Relaxed structures from a DFT study of the reaction C4H9O2* + H* → C4H10O2 at a full inhibitor layer of butanal (bound by butanal + H* → C4H9O*; 3.0 per nm²) on hydroxylated monoclinic ZrO2(-111), with 4.5 bridging OH per nm²

They can include metastable forms and reference structures, such as a clean host or a free molecule. Learned potentials proposed many of the starting structures, and made any amorphous part.

A slab (C16H44O82Zr36), relaxed in r2SCAN+rVV10 with the first 45 atoms held:
178
Lattice="11.9703 0 0 -4.9808 11.1149 0 0 0 30" pbc="T T F"
H 0.136 2.003 6.001
H 6.455 5.707 6.001
H 0.808 9.414 6
H 7.439 2.711 6.131
H 1.79 6.416 6.131
H -3.862 10.115 6.135
O -0.314 2.757 6.399
O 6.005 6.461 6.4
O 0.357 10.167 6.4
O 7.946 3.331 6.665
O 2.297 7.037 6.664
O -3.355 10.739 6.665
O 10.665 0.424 7.316
O 5.014 4.129 7.315
O -0.636 7.834 7.316
O 4.149 0.677 7.63
O 8.146 0.699 7.563
Zr 9.684 2.355 7.648
O -1.501 4.382 7.631
O 2.496 4.404 7.561
Zr 4.033 6.059 7.648
O -3.155 8.109 7.562
O 4.819 8.087 7.63
Zr -1.617 9.764 7.648
Zr 3.741 2.632 8.046
Zr -1.91 6.337 8.046
Zr 4.411 10.042 8.046
Zr 6.226 0.108 8.101
Zr 0.575 3.813 8.1
Zr 6.894 7.518 8.101
O 1.751 2.014 8.175
O 8.07 5.719 8.178
O 2.42 9.424 8.178
Zr 0.501 0.4 8.405
Zr 6.821 4.106 8.405
Zr 1.17 7.811 8.405
O 5.89 2.14 8.743
O 0.24 5.845 8.743
O 6.559 9.55 8.743
O -0.659 2.231 9.026
O 5.661 5.936 9.027
O 0.01 9.641 9.027
O 8.57 3.07 9.241
O 2.919 6.775 9.241
O -2.731 10.48 9.241
O 3.794 3.023 9.991
O -1.84 6.74 9.975
O 4.475 10.443 9.982
O 6.672 0.188 10.308
O 1.041 3.889 10.318
O 7.347 7.602 10.302
O 0.251 0.326 10.539
O 6.557 4.022 10.538
O 0.914 7.722 10.545
Zr -0.084 5.73 10.842
Zr 6.225 9.448 10.849
Zr 5.539 2.041 10.871
O 4.238 0.459 11.034
O -1.4 4.164 11.011
O 4.916 7.88 11.016
Zr -0.264 2.336 11.156
Zr 6.045 6.033 11.151
Zr 0.406 9.742 11.161
Zr 8.619 3.549 11.251
Zr 2.972 7.266 11.259
Zr -2.68 10.959 11.271
O 9.761 1.738 11.446
O 4.1 5.442 11.443
O -1.546 9.141 11.456
Zr 8.418 0.168 11.57
Zr 2.795 3.854 11.609
Zr -2.883 7.577 11.554
O 8.122 5.578 11.845
O 1.795 1.856 11.915
O 2.478 9.289 11.867
O 7.309 1.994 12.056
O 1.663 5.692 12.095
O -3.999 9.411 12.072
O -1.161 6.548 12.415
O 5.214 10.332 12.444
O 4.508 2.888 12.472
O -0.153 2.878 13.182
O 6.14 6.556 13.161
O 0.513 10.287 13.159
O 8.982 3.666 13.442
O 3.36 7.402 13.433
O -2.336 11.074 13.507
O 8.106 0.081 13.675
O 2.47 3.783 13.736
O -3.204 7.474 13.668
O 6.541 3.92 14.036
Zr 7.861 5.474 13.979
O 0.875 7.624 13.996
Zr 2.207 9.19 14.033
Zr 1.543 1.782 14.069
O 0.257 0.187 14.285
Zr 7.701 2.095 14.312
Zr 2.082 5.834 14.302
Zr -1.074 7.022 14.33
Zr -3.568 9.461 14.353
Zr 5.238 10.768 14.378
Zr 4.568 3.339 14.477
O 5.751 1.497 14.651
Zr -1.266 3.648 14.682
Zr 5.055 7.324 14.701
O 6.44 8.896 14.717
Zr -0.57 11.021 14.716
O 0.158 5.253 14.794
O -1.472 8.991 14.799
O 9.758 1.653 14.873
O 4.102 5.358 14.92
O -2.345 5.482 15.099
O 4.001 9.254 15.125
O 3.29 1.768 15.198
O 0.375 2.532 15.743
O 6.729 6.191 15.724
O 1.113 10.014 15.709
O 2.302 7.041 16.059
O 7.725 2.704 16.296
H 5.922 4.689 16.373
H 7.201 6.697 16.394
H 0.946 9.353 16.39
O -3.421 9.769 16.416
O 5.619 3.772 16.57
H 4.234 8.432 16.797
H 6.384 10.784 16.806
O -1.411 10.812 16.934
H 3.07 0.526 17.009
C -0.045 2.681 17.045
H 9.881 2.728 17.022
O -1.347 3.362 16.971
O 4.416 7.482 16.955
H -1.691 8.832 16.976
H 9.961 0.74 17.072
H 5.558 1.315 17.216
C 6.747 3.076 17.187
C 3.074 6.901 17.174
C -2.332 9.687 17.218
H 3.307 5.854 17.403
C 10.864 0.325 17.532
H 0.59 3.41 17.558
H 0.967 5.347 17.687
H -2.661 6.939 17.681
H 7.772 0.523 17.816
H 0.389 7.705 17.795
C -0.13 1.44 17.911
C 6.141 1.9 17.93
H 7.175 3.802 17.898
H 0.882 1.03 17.966
H 2.558 8.711 18.169
C 2.465 7.635 18.363
H 7.483 8.514 18.39
H 4.877 9.758 18.493
C 7.169 1.001 18.594
C 1 7.285 18.604
H 5.443 2.298 18.675
C 0.757 5.784 18.664
C -2.903 7.094 18.737
C -2.69 9.645 18.691
C 5.487 10.624 18.758
H -0.372 1.802 18.918
H -0.278 5.544 18.908
H 0.84 10.447 18.861
H 8.424 6.266 19.042
C -3.579 8.437 18.995
H -3.205 10.568 18.973
H 7.857 1.604 19.201
H -1.969 7.013 19.3
H 3.064 7.415 19.253
H -1.764 9.593 19.274
H 6.367 10.256 19.286
H 1.405 5.304 19.403
H 9.89 0.121 19.455
H 0.665 7.77 19.526
C 1.526 11.053 19.461
H 2.259 10.384 19.918
H 8.074 8.485 20.041
H 5.921 0.394 20.263

A slab (C12H34O80Zr36), relaxed in r2SCAN+rVV10 with the first 45 atoms held:
162
Lattice="11.9703 0 0 -4.9808 11.1149 0 0 0 30" pbc="T T F"
H 0.136 2.003 6.001
H 6.455 5.707 6.001
H 0.808 9.414 6
H 7.439 2.711 6.131
H 1.79 6.416 6.131
H -3.862 10.115 6.135
O -0.314 2.757 6.399
O 6.005 6.461 6.4
O 0.357 10.167 6.4
O 7.946 3.331 6.665
O 2.297 7.037 6.664
O -3.355 10.739 6.665
O 10.665 0.424 7.316
O 5.014 4.129 7.315
O -0.636 7.834 7.316
O 4.149 0.677 7.63
O 8.146 0.699 7.563
Zr 9.684 2.355 7.648
O -1.501 4.382 7.631
O 2.496 4.404 7.561
Zr 4.033 6.059 7.648
O -3.155 8.109 7.562
O 4.819 8.087 7.63
Zr -1.617 9.764 7.648
Zr 3.741 2.632 8.046
Zr -1.91 6.337 8.046
Zr 4.411 10.042 8.046
Zr 6.226 0.108 8.101
Zr 0.575 3.813 8.1
Zr 6.894 7.518 8.101
O 1.751 2.014 8.175
O 8.07 5.719 8.178
O 2.42 9.424 8.178
Zr 0.501 0.4 8.405
Zr 6.821 4.106 8.405
Zr 1.17 7.811 8.405
O 5.89 2.14 8.743
O 0.24 5.845 8.743
O 6.559 9.55 8.743
O -0.659 2.231 9.026
O 5.661 5.936 9.027
O 0.01 9.641 9.027
O 8.57 3.07 9.241
O 2.919 6.775 9.241
O -2.731 10.48 9.241
O 3.802 3.022 9.985
O -1.853 6.706 9.992
O 4.475 10.442 9.986
O 6.675 0.192 10.307
O 1.033 3.893 10.317
O 7.349 7.595 10.307
O 0.248 0.321 10.544
O 6.56 4.02 10.536
O 0.913 7.715 10.544
Zr -0.102 5.731 10.837
Zr 5.544 2.032 10.875
Zr 6.229 9.451 10.852
O 4.239 0.463 11.034
O 4.914 7.884 11.007
O -1.402 4.169 11.056
Zr 6.043 6.025 11.133
Zr 0.411 9.742 11.15
Zr -0.264 2.327 11.164
Zr 8.616 3.538 11.258
Zr 2.975 7.301 11.263
Zr -2.676 10.954 11.286
O 9.757 1.735 11.445
O 4.088 5.448 11.447
O -1.558 9.136 11.418
Zr 8.415 0.145 11.587
Zr 2.809 3.833 11.583
Zr -2.878 7.581 11.578
O 1.798 1.856 11.907
O 8.113 5.571 11.87
O 2.465 9.298 11.866
O 7.307 1.989 12.065
O 1.644 5.687 12.105
O -4.003 9.399 12.073
O 4.517 2.904 12.463
O -1.081 6.627 12.457
O 5.214 10.326 12.461
O 6.101 6.567 13.137
O 0.45 10.215 13.137
O -0.161 2.827 13.194
O 3.289 7.37 13.419
O 8.953 3.661 13.461
O -2.368 11.06 13.512
O 8.114 0.083 13.699
O 2.496 3.757 13.71
O -3.232 7.451 13.674
Zr 7.841 5.48 13.999
Zr 1.549 1.742 14.079
O 6.496 3.972 14.063
Zr 2.05 5.77 14.177
Zr 2.107 9.28 14.17
O 0.239 0.172 14.347
Zr 7.692 2.102 14.318
Zr -1.079 6.996 14.4
Zr -3.567 9.453 14.361
Zr 5.22 10.722 14.411
Zr 4.545 3.318 14.493
O 0.956 7.549 14.475
O 5.721 1.557 14.584
Zr 5.023 7.338 14.622
Zr -1.276 3.601 14.692
O 6.413 8.889 14.672
O 0.157 5.179 14.772
O -1.495 8.963 14.776
Zr -0.501 10.973 14.797
O 9.75 1.64 14.898
O -2.356 5.472 15.113
O 3.92 5.481 15.087
O 3.286 1.774 15.213
O 3.981 9.153 15.162
O 1.088 10.109 15.634
O 6.638 6.261 15.749
O 0.395 2.527 15.759
O 7.688 2.734 16.279
H 7.161 6.838 16.32
H 5.847 4.675 16.436
O -3.475 9.567 16.436
O 5.56 3.749 16.587
H 6.53 10.904 16.833
O -1.551 10.78 16.9
H 2.878 0.458 16.981
O -1.307 3.407 16.98
H -1.66 8.79 16.983
H 10.08 0.81 17.096
H 5.523 1.275 17.137
C 0.015 2.756 17.06
H 9.948 2.756 17.097
C 6.705 3.042 17.185
C -2.364 9.594 17.222
H 0.647 3.533 17.511
C 10.984 0.409 17.569
H 7.818 0.54 17.601
H -2.7 6.864 17.618
C 6.126 1.817 17.868
H 7.111 3.749 17.926
C -0.054 1.552 17.98
H 0.967 1.177 18.098
C 7.182 0.875 18.425
H 4.98 9.816 18.425
H 0.987 10.215 18.367
H 7.505 8.366 18.535
H 5.449 2.153 18.661
C -2.81 6.997 18.698
C -2.692 9.557 18.701
C 5.589 10.661 18.753
H -0.352 1.935 18.963
H -3.253 10.456 18.974
H 7.828 1.416 19.13
H 8.589 6.142 19.065
H -1.811 6.941 19.138
C -3.503 8.31 19.053
C 1.577 10.774 19.096
H -1.751 9.574 19.261
H 6.459 10.265 19.281
H 9.979 0.124 19.467
H 2.341 10.105 19.499
H 0.92 11.069 19.919
H -3.725 8.326 20.125
